Relaxed structures: Zn0.1875Cd0.8125Se/Cd0.5Mg0.5S0.3125Se0.3125Te0.375 on InP(001)

Each layer is strained to the substrate's lattice, and an alloy is one quasirandom cell.

Bulk Cd0.5Mg0.5S0.3125Se0.3125Te0.375, strained in its (001) plane (8 Cd, 8 Mg, 5 S, 5 Se and 6 Te atoms), relaxed in r2SCAN+rVV10:
32
Lattice="8.3226 0 0 0 8.3226 0 0 0 12.8026" pbc="T T T"
Cd 8.285 0.062 0.521
Cd 4.193 8.311 0.774
Cd 8.31 4.15 0.852
Mg 4.162 4.158 1.143
S 2.064 4.169 2.411
Te 2 8.266 2.438
Te 6.326 0.051 2.508
S 6.246 4.169 2.454
Mg 2.193 6.014 4.005
Mg 6.127 6.079 3.985
Cd 1.966 2.196 4.068
Mg 6.416 2.31 4.052
S 8.265 2.193 5.637
Te 8.315 6.126 5.598
Te 4.222 2.134 5.688
Se 4.167 6.188 5.654
Cd 8.294 0.115 7.113
Mg 8.248 3.989 7.279
Mg 4.163 8.211 7.258
Mg 4.237 4.275 7.391
Se 2.068 0.032 8.742
Se 2.036 4.154 8.692
S 6.293 4.19 8.74
Se 6.235 8.291 8.793
Mg 6.365 6.145 10.209
Cd 6.341 2.154 10.306
Cd 2.005 6.233 10.32
Cd 1.958 2.12 10.366
Se 8.249 6.167 11.92
Te 4.167 2.221 12.009
S 8.296 2.192 11.957
Te 4.239 6.093 11.957

A superlattice of the two layers (32 Cd, 12 Mg, 8 S, 30 Se, 10 Te and 4 Zn atoms), relaxed in r2SCAN:
96
Lattice="8.3226 0 0 0 8.3226 0 0 0 37.8434" pbc="T T T"
Zn 8.297 0.127 0.705
Cd 8.315 4.013 0.803
Cd 4.148 8.224 0.777
Cd 4.148 4.263 0.896
Se 1.926 0.028 2.221
Se 6.364 0.017 2.235
Se 2.035 4.168 2.429
Se 6.267 4.168 2.429
Cd 2.015 2.032 3.947
Cd 6.29 2.033 3.946
Cd 1.951 6.322 3.92
Cd 6.352 6.311 3.932
Se 4.149 6.272 5.375
Se 4.152 2.074 5.451
Se 8.313 2.09 5.651
Se 8.316 6.267 5.683
Zn 8.31 0.029 7.008
Cd 4.153 4.2 6.999
Zn 8.314 4.169 7.014
Cd 4.152 8.306 7.021
Se 1.954 0.012 8.452
Se 6.35 0.012 8.455
Se 1.956 4.178 8.48
Se 6.351 4.178 8.48
Cd 1.998 2.075 10.074
Cd 6.318 2.077 10.077
Cd 1.992 6.275 10.08
Cd 6.325 6.275 10.082
Se 4.158 2.07 11.567
Se 4.158 6.28 11.569
Se 8.321 1.972 11.79
Se 8.321 6.39 11.797
Cd 4.159 4.173 13.127
Cd 4.162 0.015 13.218
Cd 0.003 4.18 13.218
Zn 0.003 0.022 13.291
Se 1.995 0.014 14.741
Se 6.333 0.016 14.737
Se 2.113 4.181 14.759
Se 6.212 4.173 14.752
Cd 2.069 2.106 16.356
Cd 6.263 2.104 16.357
Cd 2.113 6.249 16.367
Cd 6.22 6.244 16.352
Se 4.166 2.22 17.945
Se 0 6.164 17.925
Se 0.005 2.192 17.982
Se 4.173 6.142 18.006
Cd 4.166 0.051 19.382
Cd 8.308 8.315 19.38
Mg 4.178 4.14 19.655
Cd 0.012 4.217 19.717
S 2.172 4.182 21.102
S 6.178 4.168 21.13
Te 6.241 0.042 21.206
Te 2.076 8.272 21.186
Mg 6.418 2.31 22.71
Mg 2.246 6.007 22.707
Mg 6.084 6.067 22.662
Cd 2.012 2.225 22.766
Te 8.311 6.116 24.218
S 8.274 2.2 24.285
Te 4.261 2.124 24.382
Se 4.179 6.187 24.368
Cd 8.299 0.102 25.738
Mg 8.244 3.998 25.921
Mg 4.174 8.211 25.943
Mg 4.245 4.261 26.053
Se 2.034 4.143 27.321
Se 2.065 0.013 27.384
S 6.3 4.19 27.382
Se 6.254 8.281 27.442
Mg 6.381 6.138 28.841
Cd 6.327 2.153 28.937
Cd 1.96 2.109 28.99
Cd 2.032 6.212 28.959
Se 8.26 6.141 30.532
Te 4.159 2.208 30.648
S 8.29 2.181 30.566
Te 4.263 6.033 30.596
Cd 8.259 0.046 31.907
Cd 4.203 8.272 32.171
Cd 8.313 4.128 32.263
Mg 4.169 4.116 32.617
S 2.039 4.13 33.844
Te 1.987 8.223 33.793
Te 6.326 0.023 33.91
S 6.282 4.127 33.9
Mg 2.125 6.01 35.39
Mg 6.175 6.061 35.391
Cd 1.911 2.113 35.452
Mg 6.478 2.251 35.473
Se 4.146 6.185 36.922
Te 4.21 2.134 36.986
S 8.278 1.995 37.108
Te 8.315 6.277 37.071
